Relaxed structures from a DFT study of Cr on Au's site in Au (Fm-3m)

They can include metastable forms and reference structures, such as a clean host or a free molecule. Learned potentials proposed many of the starting structures, and made any amorphous part.

A periodic cell (Au107Cr, net moment 3.2 μB), relaxed in PBEsol:
108
Lattice="0 0 12.2475 12.2475 0 0 0 12.2475 0" pbc="T T T"
Au 2.039 0.003 2.043
Au 6.148 0.003 2.011
Au 10.177 0.003 2.012
Au 4.088 2.042 2.035
Au 8.163 2.018 2.011
Au 12.239 2.042 2.035
Au 2.039 4.086 2.038
Au 6.125 4.079 2.035
Au 10.202 4.079 2.035
Au 4.08 6.127 2.038
Au 8.163 6.127 2.043
Au 12.246 6.127 2.038
Au 2.039 8.169 2.038
Au 6.124 8.174 2.035
Au 10.201 8.175 2.035
Au 4.088 10.212 2.034
Au 8.163 10.236 2.012
Au 12.238 10.213 2.035
Au 4.083 0.003 4.076
Au 8.161 0.004 4.093
Au 12.242 0.004 4.076
Au 2.039 2.046 4.079
Au 6.124 2.042 4.072
Au 10.2 2.042 4.072
Au 4.082 4.085 4.077
Au 8.163 4.083 4.077
Au 12.243 4.084 4.077
Au 2.039 6.127 4.079
Au 6.121 6.127 4.079
Au 10.205 6.127 4.079
Au 4.081 8.17 4.077
Au 8.162 8.171 4.076
Au 12.243 8.17 4.077
Au 2.039 10.209 4.078
Au 6.124 10.212 4.072
Au 10.201 10.213 4.072
Au 2.039 0.004 6.12
Au 6.115 0.003 6.121
Au 10.209 0.004 6.12
Au 4.08 2.045 6.12
Au 8.163 2.05 6.121
Au 12.245 2.045 6.12
Au 2.039 4.086 6.12
Au 6.12 4.086 6.12
Au 10.205 4.086 6.12
Au 4.079 6.127 6.12
Au 8.163 6.127 6.12
Au 12.246 6.127 6.12
Au 2.039 8.168 6.12
Au 6.12 8.168 6.12
Au 10.205 8.168 6.12
Au 4.08 10.209 6.12
Au 8.162 10.205 6.12
Au 12.245 10.209 6.12
Au 8.163 0.003 8.148
Au 4.083 0.003 8.164
Au 12.243 0.004 8.164
Au 2.039 2.046 8.161
Au 6.124 2.041 8.168
Au 10.202 2.042 8.169
Au 4.082 4.084 8.163
Au 8.163 4.083 8.164
Au 12.244 4.084 8.163
Au 2.039 6.127 8.16
Au 6.121 6.127 8.161
Au 10.205 6.127 8.161
Au 4.082 8.17 8.162
Au 8.163 8.171 8.164
Au 12.244 8.17 8.163
Au 2.039 10.209 8.161
Au 6.124 10.212 8.169
Au 10.202 10.212 8.168
Au 2.04 0.003 10.197
Au 6.148 0.003 10.23
Au 10.178 0.003 10.229
Au 4.088 2.041 10.206
Au 8.163 2.018 10.229
Au 12.239 2.042 10.206
Au 2.04 4.086 10.201
Au 6.124 4.079 10.205
Au 10.201 4.079 10.206
Au 4.08 6.127 10.201
Au 8.163 6.127 10.197
Au 12.246 6.127 10.201
Au 2.039 8.168 10.201
Au 6.124 8.174 10.205
Au 10.202 8.176 10.205
Au 4.087 10.212 10.206
Au 8.163 10.235 10.229
Au 12.239 10.213 10.206
Au 0.012 0.004 12.244
Au 4.067 0.003 12.244
Cr 8.164 0.004 12.244
Au 6.148 2.019 12.244
Au 10.178 2.018 12.244
Au 2.04 2.05 12.244
Au 4.083 4.083 12.244
Au 8.163 4.1 12.244
Au 12.243 4.083 12.244
Au 2.039 6.127 12.244
Au 6.116 6.127 12.244
Au 10.21 6.127 12.244
Au 4.083 8.17 12.244
Au 8.163 8.154 12.244
Au 12.242 8.171 12.244
Au 2.039 10.204 12.244
Au 6.149 10.235 12.244
Au 10.178 10.236 12.244

A periodic cell (Au107Cr, net moment 4.2 μB), relaxed in PBEsol:
108
Lattice="0 0 12.2475 12.2475 0 0 0 12.2475 0" pbc="T T T"
Au 0.007 0 0
Au 4.076 0 0
Cr 8.165 0 0
Au 2.041 2.044 0
Au 6.148 2.017 0
Au 10.182 2.017 0
Au 4.086 4.079 0
Au 8.165 4.089 0
Au 12.244 4.079 0
Au 2.041 6.124 0
Au 6.121 6.124 0
Au 10.209 6.124 0
Au 4.086 8.168 0
Au 8.165 8.158 0
Au 12.244 8.168 0
Au 2.041 10.204 0
Au 6.148 10.23 0
Au 10.182 10.23 0
Au 2.041 0 2.044
Au 6.148 0 2.017
Au 10.182 0 2.017
Au 4.088 2.038 2.038
Au 8.165 2.017 2.017
Au 12.242 2.038 2.038
Au 2.041 4.081 2.041
Au 6.127 4.077 2.038
Au 10.203 4.077 2.038
Au -0.001 6.124 2.041
Au 4.084 6.124 2.041
Au 8.165 6.124 2.044
Au 2.041 8.166 2.041
Au 6.127 8.171 2.038
Au 10.203 8.171 2.038
Au 4.088 10.209 2.038
Au 8.165 10.23 2.017
Au 12.242 10.209 2.038
Au 4.086 0 4.079
Au 8.165 0 4.089
Au 12.244 0 4.079
Au 2.041 2.041 4.081
Au 6.127 2.038 4.077
Au 10.203 2.038 4.077
Au 4.084 4.081 4.081
Au 8.165 4.079 4.079
Au 12.246 4.081 4.081
Au 2.041 6.124 4.082
Au 6.124 6.124 4.081
Au 10.206 6.124 4.081
Au 4.084 8.166 4.081
Au 8.165 8.168 4.079
Au 12.246 8.166 4.081
Au 2.041 10.207 4.081
Au 6.127 10.209 4.077
Au 10.203 10.209 4.077
Au 2.041 0 6.124
Au 6.121 0 6.124
Au 10.209 0 6.124
Au -0.001 2.041 6.124
Au 4.084 2.041 6.124
Au 8.165 2.044 6.124
Au 2.041 4.082 6.124
Au 6.124 4.081 6.124
Au 10.206 4.081 6.124
Au -0.001 6.124 6.124
Au 4.083 6.124 6.124
Au 8.165 6.124 6.124
Au 2.041 8.166 6.124
Au 6.124 8.166 6.124
Au 10.206 8.166 6.124
Au -0.001 10.207 6.124
Au 4.084 10.207 6.124
Au 8.165 10.204 6.124
Au 4.086 0 8.168
Au 8.165 0 8.158
Au 12.244 0 8.168
Au 2.041 2.041 8.166
Au 6.127 2.038 8.171
Au 10.203 2.038 8.171
Au 4.084 4.081 8.166
Au 8.165 4.079 8.168
Au 12.246 4.081 8.166
Au 2.041 6.124 8.166
Au 6.124 6.124 8.166
Au 10.206 6.124 8.166
Au 4.084 8.166 8.166
Au 8.165 8.168 8.168
Au 12.246 8.166 8.166
Au 2.041 10.207 8.166
Au 6.127 10.209 8.171
Au 10.203 10.209 8.171
Au 2.041 0 10.204
Au 6.148 0 10.23
Au 10.182 0 10.23
Au 4.088 2.038 10.209
Au 8.165 2.017 10.23
Au 12.242 2.038 10.209
Au 2.041 4.081 10.207
Au 6.127 4.077 10.209
Au 10.203 4.077 10.209
Au -0.001 6.124 10.207
Au 4.084 6.124 10.207
Au 8.165 6.124 10.204
Au 2.041 8.166 10.207
Au 6.127 8.171 10.209
Au 10.203 8.171 10.209
Au 4.088 10.209 10.209
Au 8.165 10.23 10.23
Au 12.242 10.209 10.209

A periodic cell (Au107Cr, net moment 4.3 μB), relaxed in r2SCAN:
108
Lattice="0 0 12.3729 12.3729 0 0 0 12.3729 0" pbc="T T T"
Au 0.006 0 0
Au 4.119 0 0
Cr 8.249 0 0
Au 6.209 2.04 0
Au 10.288 2.04 0
Au 2.062 2.064 0
Au 4.126 4.122 0
Au 8.249 4.13 0
Au 12.371 4.122 0
Au 2.062 6.186 0
Au 6.184 6.186 0
Au 10.313 6.186 0
Au 8.249 8.243 0
Au 4.126 8.251 0
Au 12.371 8.251 0
Au 2.062 10.309 0
Au 6.209 10.333 0
Au 10.288 10.333 0
Au 6.209 0 2.04
Au 10.288 0 2.04
Au 8.249 2.04 2.04
Au 8.249 10.333 2.04
Au 2.062 0 2.064
Au 4.13 2.06 2.06
Au 12.368 2.06 2.06
Au 2.062 4.123 2.062
Au 6.189 4.119 2.06
Au 10.308 4.119 2.06
Au -0.001 6.186 2.062
Au 4.125 6.186 2.062
Au 8.249 6.186 2.064
Au 2.062 8.25 2.062
Au 6.189 8.254 2.06
Au 10.308 8.254 2.06
Au 4.13 10.313 2.06
Au 12.368 10.313 2.06
Au 4.126 0 4.122
Au 8.249 0 4.13
Au 12.371 0 4.122
Au 2.062 2.062 4.123
Au 6.189 2.06 4.119
Au 10.308 2.06 4.119
Au 4.126 4.123 4.123
Au 8.249 4.122 4.122
Au 12.372 4.123 4.123
Au 2.062 6.186 4.123
Au 6.187 6.186 4.123
Au 10.31 6.186 4.123
Au 4.126 8.25 4.123
Au 12.372 8.25 4.123
Au 8.249 8.251 4.122
Au 2.062 10.311 4.123
Au 6.189 10.313 4.119
Au 10.308 10.313 4.119
Au 2.062 0 6.186
Au 6.184 0 6.186
Au 10.313 0 6.186
Au -0.001 2.062 6.186
Au 4.125 2.062 6.186
Au 8.249 2.064 6.186
Au 2.062 4.123 6.186
Au 6.187 4.123 6.186
Au 10.31 4.123 6.186
Au -0.001 6.186 6.186
Au 4.125 6.186 6.186
Au 8.249 6.186 6.186
Au 2.062 8.249 6.186
Au 6.187 8.25 6.186
Au 10.31 8.25 6.186
Au -0.001 10.311 6.186
Au 4.125 10.311 6.186
Au 8.249 10.309 6.186
Au 8.249 0 8.243
Au 2.062 2.062 8.25
Au 4.126 4.123 8.25
Au 12.372 4.123 8.25
Au 2.062 6.186 8.249
Au 6.187 6.186 8.25
Au 10.31 6.186 8.25
Au 4.126 8.25 8.25
Au 12.372 8.25 8.25
Au 2.062 10.311 8.25
Au 4.126 0 8.251
Au 12.371 0 8.251
Au 6.189 2.06 8.254
Au 10.308 2.06 8.254
Au 8.249 4.122 8.251
Au 8.249 8.251 8.251
Au 6.189 10.313 8.254
Au 10.308 10.313 8.254
Au 2.062 0 10.309
Au 6.209 0 10.333
Au 10.288 0 10.333
Au 8.249 2.04 10.333
Au 4.13 2.06 10.313
Au 12.368 2.06 10.313
Au 2.062 4.123 10.311
Au 6.189 4.119 10.313
Au 10.308 4.119 10.313
Au -0.001 6.186 10.311
Au 4.125 6.186 10.311
Au 8.249 6.186 10.309
Au 2.062 8.25 10.311
Au 6.189 8.254 10.313
Au 10.308 8.254 10.313
Au 4.13 10.313 10.313
Au 8.249 10.333 10.333
Au 12.368 10.313 10.313

A periodic cell (Au107Cr, net moment 4.2 μB), relaxed in RPBE:
108
Lattice="0 0 12.5939 12.5939 0 0 0 12.5939 0" pbc="T T T"
Au 0.007 0 0
Au 4.191 0 0
Cr 8.396 0 0
Au 2.099 2.101 0
Au 6.322 2.074 0
Au 10.47 2.074 0
Au 4.201 4.195 0
Au 8.396 4.205 0
Au 12.591 4.195 0
Au 2.099 6.297 0
Au 6.295 6.297 0
Au 10.497 6.297 0
Au 4.201 8.399 0
Au 8.396 8.389 0
Au 12.591 8.399 0
Au 2.099 10.493 0
Au 6.322 10.52 0
Au 10.47 10.52 0
Au 2.099 0 2.101
Au 6.322 0 2.074
Au 10.47 0 2.074
Au 4.204 2.096 2.096
Au 8.396 2.074 2.074
Au 12.588 2.096 2.096
Au 2.099 4.197 2.098
Au 6.3 4.192 2.096
Au 10.492 4.192 2.096
Au -0.001 6.297 2.098
Au 4.199 6.297 2.098
Au 8.396 6.297 2.101
Au 2.099 8.397 2.098
Au 6.3 8.402 2.096
Au 10.492 8.402 2.096
Au 4.204 10.498 2.096
Au 8.396 10.52 2.074
Au 12.588 10.498 2.096
Au 4.201 0 4.195
Au 8.396 0 4.205
Au 12.591 0 4.195
Au 2.099 2.098 4.197
Au 6.3 2.096 4.192
Au 10.492 2.096 4.192
Au 4.199 4.197 4.197
Au 8.396 4.195 4.195
Au 12.593 4.197 4.197
Au 2.099 6.297 4.197
Au 6.298 6.297 4.197
Au 10.494 6.297 4.197
Au 4.199 8.397 4.197
Au 8.396 8.399 4.195
Au 12.593 8.397 4.197
Au 2.099 10.496 4.197
Au 6.3 10.498 4.192
Au 10.492 10.498 4.192
Au 2.099 0 6.297
Au 6.295 0 6.297
Au 10.497 0 6.297
Au -0.001 2.098 6.297
Au 4.199 2.098 6.297
Au 8.396 2.101 6.297
Au 2.099 4.197 6.297
Au 6.298 4.197 6.297
Au 10.494 4.197 6.297
Au -0.001 6.297 6.297
Au 4.199 6.297 6.297
Au 8.396 6.297 6.297
Au 2.099 8.397 6.297
Au 6.298 8.397 6.297
Au 10.494 8.397 6.297
Au -0.001 10.496 6.297
Au 4.199 10.496 6.297
Au 8.396 10.493 6.297
Au 4.201 0 8.399
Au 8.396 0 8.389
Au 12.591 0 8.399
Au 2.099 2.098 8.397
Au 6.3 2.096 8.402
Au 10.492 2.096 8.402
Au 4.199 4.197 8.397
Au 8.396 4.195 8.399
Au 12.593 4.197 8.397
Au 2.099 6.297 8.397
Au 6.298 6.297 8.397
Au 10.494 6.297 8.397
Au 4.199 8.397 8.397
Au 8.396 8.399 8.399
Au 12.593 8.397 8.397
Au 2.099 10.496 8.397
Au 6.3 10.498 8.402
Au 10.492 10.498 8.402
Au 2.099 0 10.493
Au 6.322 0 10.52
Au 10.47 0 10.52
Au 4.204 2.096 10.498
Au 8.396 2.074 10.52
Au 12.588 2.096 10.498
Au 2.099 4.197 10.496
Au 6.3 4.192 10.498
Au 10.492 4.192 10.498
Au -0.001 6.297 10.496
Au 4.199 6.297 10.496
Au 8.396 6.297 10.493
Au 2.099 8.397 10.496
Au 6.3 8.402 10.498
Au 10.492 8.402 10.498
Au 4.204 10.498 10.498
Au 8.396 10.52 10.52
Au 12.588 10.498 10.498
